Relaxed surfaces of Pd3Te8 (R-3)

Miller indices refer to the conventional cell with roughly a = 9.5 Å, c = 10.8 Å. A slab's termination, or an adsorbate's site, needn't be the most stable one. Unless it was free, the lattice is the bulk crystal's, which may come from another functional.

A (10-11) slab (6 Pd and 16 Te atoms), relaxed in RPBE with the first 10 atoms held:
22
Lattice="6.6539 0 0 -0.3291 6.6458 0 0 0 26.1956" pbc="T T F"
Te 3.252 5.156 10.535
Te 0.348 3.781 10.828
Pd 5.831 6.127 11.477
Te 4.989 1.827 12.126
Te 2.086 0.452 12.419
Te 1.578 3.334 13.777
Te 4.883 5.131 13.928
Pd 5.831 2.631 14.795
Pd 2.34 5.954 14.795
Te 0.125 0.132 15.662
Te 1.875 3.77 6.973
Te 5.147 5.362 7.094
Pd 6.185 2.977 8
Pd 2.676 6.164 8.007
Te 3.698 2.113 8.508
Te 0.46 0.44 8.624
Te 3.393 1.843 15.753
Te 2.909 4.914 17.34
Te 6.396 3.286 17.534
Pd 5.393 5.75 18.01
Te 4.586 1.424 18.693
Te 1.175 6.196 19.174

A (10-11) slab (6 Pd and 16 Te atoms), relaxed in RPBE with the first 11 atoms held:
22
Lattice="6.6539 0 0 -0.3291 6.6458 0 0 0 26.1956" pbc="T T F"
Te 1.175 6.196 5.771
Te 4.586 1.424 6.252
Pd 5.393 5.75 6.936
Te 6.396 3.286 7.412
Te 2.909 4.914 7.605
Te 3.393 1.843 9.192
Te 0.125 0.132 9.283
Pd 5.831 2.631 10.15
Pd 2.34 5.954 10.15
Te 4.883 5.131 11.018
Te 1.578 3.334 11.169
Te 2.047 0.261 12.668
Te 5.182 1.933 12.841
Pd 5.872 6.129 13.433
Te 0.18 3.74 14.269
Te 3.426 5.408 14.402
Te 0.591 0.462 16.633
Te 3.785 2.107 16.616
Pd 6.275 2.99 17.144
Pd 2.787 6.18 17.152
Te 1.982 3.785 18.116
Te 5.225 5.354 18.054

A (10-11) slab with CO2H added as an adsorbate (1 C, 1 H, 2 O, 6 Pd and 16 Te atoms), relaxed in RPBE with the first 11 atoms held:
26
Lattice="6.6539 0 0 -0.3291 6.6458 0 0 0 26.1956" pbc="T T F"
Te 1.875 3.77 5.723
Te 5.147 5.362 5.844
Pd 6.185 2.977 6.75
Pd 2.676 6.164 6.757
Te 3.698 2.113 7.258
Te 0.46 0.44 7.374
Te 3.252 5.156 9.285
Te 0.348 3.781 9.578
Pd 5.831 6.127 10.227
Te 4.989 1.827 10.876
Te 2.086 0.452 11.169
Te 1.444 3.288 12.511
Te 4.717 5.086 12.548
Pd 5.68 2.563 13.504
Pd 2.252 5.904 13.533
Te 0.053 0.036 14.259
Te 3.259 1.967 14.587
Te 2.852 4.744 15.932
Te 6.331 3.21 16.179
Pd 5.284 5.634 16.636
Te 4.514 1.305 17.369
Te 0.79 6.486 18.06
C 1.059 4.934 19.611
O 0.249 4.104 19.949
O 2.3 5.087 20.162
H 2.393 4.392 20.848

A (10-11) slab with CO2H added as an adsorbate (1 C, 1 H, 2 O, 6 Pd and 16 Te atoms), relaxed in RPBE with the first 11 atoms held:
26
Lattice="6.6539 0 0 -0.3291 6.6458 0 0 0 26.1956" pbc="T T F"
Te 1.875 3.77 5.723
Te 5.147 5.362 5.844
Pd 6.185 2.977 6.75
Pd 2.676 6.164 6.757
Te 3.698 2.113 7.258
Te 0.46 0.44 7.374
Te 3.252 5.156 9.285
Te 0.348 3.781 9.578
Pd 5.831 6.127 10.227
Te 4.989 1.827 10.876
Te 2.086 0.452 11.169
Te 1.393 3.374 12.438
Te 4.676 5.088 12.548
Pd 5.689 2.591 13.497
Pd 2.184 5.9 13.541
Te 6.61 0.008 14.333
Te 3.341 1.833 14.555
Te 2.61 4.785 15.951
Te 6.414 3.338 16.094
Pd 5.286 5.673 16.796
Te 4.36 1.341 17.298
Te 1.517 0.108 17.474
C 4.833 4.945 18.741
O 3.741 4.507 19.018
H -0.02 5.36 19.252
O 5.825 4.966 19.659

A (10-11) slab (6 Pd and 16 Te atoms), relaxed in RPBE with the first 11 atoms held:
22
Lattice="6.6539 0 0 -0.3291 6.6458 0 0 0 26.1956" pbc="T T F"
Te 1.875 3.77 5.723
Te 5.147 5.362 5.844
Pd 6.185 2.977 6.75
Pd 2.676 6.164 6.757
Te 3.698 2.113 7.258
Te 0.46 0.44 7.374
Te 3.252 5.156 9.285
Te 0.348 3.781 9.578
Pd 5.831 6.127 10.227
Te 4.989 1.827 10.876
Te 2.086 0.452 11.169
Te 1.456 3.328 12.594
Te 4.732 5.059 12.57
Pd 5.669 2.556 13.525
Pd 2.257 5.93 13.557
Te 0.035 0.04 14.275
Te 3.264 1.797 14.549
Te 2.858 4.89 16.077
Te 6.316 3.236 16.198
Pd 5.351 5.712 16.691
Te 4.575 1.375 17.441
Te 1.102 6.129 17.907
